Relaxed surfaces of CdSiN2 (I-42d)

Miller indices refer to the conventional cell with roughly a = 4.8 Å, c = 8.0 Å. A slab's termination, or an adsorbate's site, needn't be the most stable one. Unless it was free, the lattice is the bulk crystal's, which may come from another functional.

A (110) slab (8 Cd, 16 N and 8 Si atoms), relaxed in r2SCAN+rVV10:
32
Lattice="5.2954 0 0 -0.957 5.2082 0 0 0 26.8669" pbc="T T F"
N 2.649 4.723 7.144
Cd 2.053 2.698 7.435
Si 5.032 0.032 7.782
N 0.153 1.664 7.828
N -0.303 4.278 8.854
Cd 2.613 0.049 9.156
Si -0.457 2.567 9.182
N 3.174 2.193 9.496
N 0.53 2.194 10.584
Cd 0.026 0.003 10.924
Si 2.204 2.608 10.881
N 2.305 4.325 11.187
N 2.784 1.718 12.27
Si 2.689 0.004 12.578
Cd -0.443 2.606 12.592
N 0.07 4.797 12.908
N 2.718 4.797 13.958
Si 0.041 0.004 14.289
Cd 2.204 2.606 14.275
N 0.137 1.718 14.597
N -0.343 4.325 15.68
Cd 2.674 0.003 15.943
Si -0.444 2.608 15.986
N 3.177 2.194 16.283
N 0.526 2.193 17.371
Cd 5.26 0.049 17.711
Si 2.191 2.567 17.685
N 2.345 4.278 18.013
N 2.801 1.664 19.039
Si 2.384 0.032 19.085
Cd 4.7 2.698 19.432
N 0.001 4.723 19.723

A (102) slab (14 Cd, 28 N and 14 Si atoms), relaxed in r2SCAN+rVV10:
56
Lattice="4.793 0 0 0 12.5741 0 0 0 24.2573" pbc="T T F"
N 3.72 1.842 7.107
N 4.124 4.674 7.45
N 3.156 10.926 7.436
Cd 4.626 12.488 7.408
Cd 4.696 9.445 7.548
Si 4.567 3.083 7.741
N 3.638 7.487 7.791
Si 4.643 6.188 7.856
N 1.268 6.343 8.737
Cd 2.396 1.221 8.837
Cd 2.392 4.462 9.005
Si 2.421 7.638 8.998
N 1.622 9.161 8.996
Si 2.429 10.739 8.965
N 0.838 2.901 9.064
N 1.201 11.966 9.274
N 3.575 10.83 10.325
N 4.051 1.062 10.546
Si 0.031 2.605 10.602
N 3.171 7.359 10.573
Cd 0.02 8.979 10.587
Si 0.008 12.057 10.558
Cd 0.01 5.808 10.68
N 3.628 3.869 10.853
N 1.217 2.714 11.862
Cd 2.417 0.77 12.076
Si 2.425 3.928 12.127
N 1.689 5.521 12.129
Si 2.425 7.115 12.13
N 0.754 11.808 12.129
Cd 2.417 10.272 12.181
N 1.217 8.329 12.395
N 3.628 7.174 13.404
Cd 0.01 5.235 13.577
Cd 0.02 2.064 13.671
N 3.171 3.684 13.685
Si 0.031 8.438 13.655
N 4.051 9.981 13.711
Si 0.008 11.56 13.699
N 3.575 0.213 13.932
N 1.201 11.651 14.983
N 0.838 8.142 15.193
Si 2.429 0.304 15.292
N 1.622 1.881 15.261
Si 2.421 3.405 15.259
Cd 2.392 6.581 15.252
Cd 2.396 9.822 15.421
N 1.268 4.7 15.521
Si 4.643 4.855 16.402
N 3.638 3.556 16.466
Si 4.567 7.959 16.517
Cd 4.696 1.597 16.71
N 3.156 0.117 16.821
N 4.124 6.369 16.807
Cd 4.626 11.128 16.85
N 3.72 9.201 17.15

A (101) slab (12 Cd, 24 N and 12 Si atoms), relaxed in r2SCAN+rVV10:
48
Lattice="4.793 0 0 0 9.4441 0 0 0 26.7696" pbc="T T F"
Cd 4.581 0 7.043
N 3.057 8.002 7.127
Cd 4.543 6.527 7.776
N 3.53 4.757 8.615
N 1.173 0.114 8.669
Si 2.336 8.288 8.684
Si 4.535 3.538 9.114
N 4.012 1.979 9.224
N 1.549 6.754 9.166
Si 2.309 5.292 9.716
Si 4.749 0.521 9.812
N 1.155 3.99 9.899
N 3.514 8.727 9.943
Cd 2.295 2.176 10.65
Cd 4.725 7.026 10.783
N 3.05 5.544 11.301
N 0.682 0.799 11.362
Cd 2.313 8.751 11.843
Cd 4.682 4.066 11.907
N 3.485 2.327 12.712
N 1.091 7.042 12.714
Si 4.694 1.076 12.883
Si 2.303 5.806 12.869
N 1.556 4.311 13.385
N 3.943 9.033 13.385
Si 2.303 2.815 13.901
Si 4.694 7.546 13.887
N 1.091 1.579 14.055
N 3.485 6.295 14.057
Cd 4.682 4.555 14.863
Cd 2.313 9.315 14.926
N 0.682 7.822 15.408
N 3.05 3.077 15.468
Cd 4.725 1.596 15.986
Cd 2.295 6.445 16.12
N 3.514 9.339 16.827
N 1.155 4.631 16.87
Si 4.749 8.1 16.958
Si 2.309 3.329 17.054
N 4.012 6.642 17.545
N 1.549 1.868 17.604
Si 4.535 5.083 17.655
Si 2.336 0.333 18.086
N 1.173 8.508 18.101
N 3.53 3.865 18.155
Cd 4.543 2.094 18.993
N 3.057 0.62 19.642
Cd 4.581 8.621 19.726

A (112) slab (16 Cd, 32 N and 16 Si atoms), relaxed in r2SCAN+rVV10 with the first 24 atoms held:
64
Lattice="8.6016 0 0 2.0816 8.3459 0 0 0 24.7963" pbc="T T F"
Si 6.225 0.289 10.685
Si 3.26 1.332 10.685
Cd 8.896 2.376 10.685
Cd 5.931 3.419 10.685
Si 2.965 4.462 10.685
Si 8.602 5.505 10.685
Cd 5.636 6.548 10.685
Cd 2.671 7.592 10.685
N 6.408 0.563 12.398
N 2.95 1.221 12.398
N 3.148 4.736 12.398
N 8.292 5.394 12.398
N 8.34 2.58 12.878
N 5.867 4.007 12.878
N 5.08 6.753 12.878
N 2.607 8.18 12.878
Si 7.855 0.955 13.289
Cd 4.89 1.998 13.289
Cd 1.925 3.042 13.289
Si 7.561 4.085 13.289
Si 4.595 5.128 13.289
Cd 1.63 6.171 13.289
Cd 7.266 7.215 13.289
Si 4.301 8.258 13.289
N 5.783 1.198 7.245
N 2.522 5.374 7.25
N 8.532 0.598 7.674
N 7.748 3.275 7.719
N 5.269 4.767 7.676
N 4.49 7.447 7.725
Cd 4.388 2.755 7.93
Cd 1.189 3.919 7.928
Cd 9.727 6.932 7.931
Cd 6.532 8.091 7.927
Si 7.222 1.648 8.07
Si 3.962 5.82 8.073
Si 1.434 0.33 8.263
Si 6.774 4.502 8.26
N 1.824 1.002 9.76
N 6.98 1.606 9.836
N 7.166 5.176 9.757
N 3.724 5.778 9.842
N 3.737 2.958 10.219
N 9.079 7.132 10.213
N 4.521 0.206 10.301
N 1.263 4.379 10.298
N 2.392 0.344 14.923
N 7.812 4.421 14.882
N 7.595 0.913 15.021
N 4.164 4.952 14.998
N 7.258 7.891 15.449
Si 8.901 7.864 15.533
Si 3.377 3.631 15.675
N 9.77 6.431 15.713
N 4.294 2.213 15.82
Cd 0.841 1.696 15.853
N 1.717 3.685 15.942
Si 3.78 0.444 15.991
Si 8.923 4.869 16.084
Cd 3.67 6.858 16.178
Cd 6.366 3.481 16.276
N 5.269 7.951 17.377
N 7.952 4.731 17.511
Cd 6.662 6.378 17.584
